Relaxed crystal structures

WSiO5 (Cc), relaxed in r2SCAN:
{"group": "Cc", "cell": {"a": 7.455, "b": 7.296, "c": 7.589, "beta": 120.56}, "sites": [["W", "4a", 0, -0.0131, 0.0245], ["Si", "4a", 0.0013, 0.3769, 0.2425], ["O", "4a", 0.0001, 0.9219, 0.2451], ["O", "4a", -0.0024, 0.2425, 0.0697], ["O", "4a", 0.004, 0.2479, 0.4194], ["O", "4a", 0.2064, 0.5043, 0.3425], ["O", "4a", -0.2062, 0.5015, 0.1404]]}

BaAl2Si2O8 (C2/c), relaxed in r2SCAN:
{"group": "I2/c", "cell": {"a": 8.657, "b": 13.079, "c": 14.44, "beta": 115.17}, "sites": [["Ba", "8f", 0.2817, 0, 0.0643], ["Si", "8f", 0.0104, 0.1811, 0.1084], ["Al", "8f", 0.0076, 0.183, 0.6168], ["Al", "8f", 0.7072, 0.1227, 0.1732], ["Si", "8f", 0.6988, 0.1148, 0.6737], ["O", "8f", 1.0032, 0.1376, 0.0004], ["O", "8f", 0.6192, 1, 0.143], ["O", "8f", 0.8382, 0.1362, 0.1106], ["O", "8f", 0.8182, 0.1363, 0.6148], ["O", "8f", 0.0211, 0.304, 0.119], ["O", "8f", 0.0292, 0.3144, 0.6324], ["O", "8f", 0.1842, 0.1308, 0.1943], ["O", "8f", 0.1925, 0.1211, 0.7033]]}

CaMg3Si4O12 (C2), relaxed in r2SCAN:
{"group": "C2", "cell": {"a": 9.721, "b": 8.889, "c": 5.247, "beta": 107.2}, "sites": [["Ca", "2a", 0, 0.0005, 0], ["Mg", "2a", 0, 0.6086, 0], ["Mg", "2b", 0, 0.447, 0.5], ["Mg", "2b", 0, 0.7966, 0.5], ["Si", "4c", 0.2068, 0.2908, 1.0033], ["Si", "4c", 0.2103, 0.1064, 0.5109], ["O", "4c", 0.1157, 0.6105, 0.3944], ["O", "4c", 0.1199, 0.7896, 0.8969], ["O", "4c", 0.1231, 0.4432, 0.8887], ["O", "4c", 0.1388, 0.9467, 0.4226], ["O", "4c", 0.1476, 0.2179, 0.2443], ["O", "4c", 0.1495, 0.1699, 0.7521]]}
